Relaxed crystal structures

CsHgBr2Cl (P4/mmm), relaxed in r2SCAN+rVV10:
{"group": "P4/mmm", "cell": {"a": 5.535, "c": 5.321}, "sites": [["Cs", "1a", 0, 0, 0], ["Hg", "1d", 0.5, 0.5, 0.5], ["Br", "2e", 0, 0.5, 0.5], ["Cl", "1c", 0.5, 0.5, 0]]}

Cs4HgBr3 (P4/mmm), relaxed in r2SCAN+rVV10:
{"group": "P4/mmm", "cell": {"a": 4.289, "c": 17.474}, "sites": [["Cs", "2g", 0, 0, 0.1384], ["Cs", "2g", 0, 0, 0.3786], ["Hg", "1c", 0.5, 0.5, 0], ["Br", "2h", 0.5, 0.5, 0.2572], ["Br", "1d", 0.5, 0.5, 0.5]]}

CsHg2Cl2 (P4/mmm), relaxed in r2SCAN+rVV10:
{"group": "P4/mmm", "cell": {"a": 5.747, "c": 5.295}, "sites": [["Cs", "1a", 0, 0, 0], ["Hg", "1d", 0.5, 0.5, 0.5], ["Cl", "2e", 0, 0.5, 0.5], ["Hg", "1c", 0.5, 0.5, 0]]}

Cs4Hg2Br3 (P4/mmm), relaxed in r2SCAN+rVV10:
{"group": "P4/mmm", "cell": {"a": 4.294, "c": 19.028}, "sites": [["Cs", "2g", 0, 0, 0.1676], ["Cs", "2g", 0, 0, 0.3886], ["Hg", "2f", 0, 0.5, 0], ["Br", "2h", 0.5, 0.5, 0.2772], ["Br", "1d", 0.5, 0.5, 0.5]]}

CsHg4 (I4/mmm), relaxed in r2SCAN+rVV10:
{"group": "I4/mmm", "cell": {"a": 5.426, "c": 10.826}, "sites": [["Cs", "2a", 0, 0, 0], ["Hg", "4d", 0, 0.5, 0.25], ["Hg", "4e", 0, 0, 0.3653]]}

Cs5HgCl4 (P4/mmm), relaxed in r2SCAN+rVV10:
{"group": "P4/mmm", "cell": {"a": 4.116, "c": 21.248}, "sites": [["Cs", "2g", 0, 0, 0.1185], ["Cs", "2g", 0, 0, 0.3086], ["Cs", "1b", 0, 0, 0.5], ["Hg", "1c", 0.5, 0.5, 0], ["Cl", "2h", 0.5, 0.5, 0.2129], ["Cl", "2h", 0.5, 0.5, 0.4043]]}
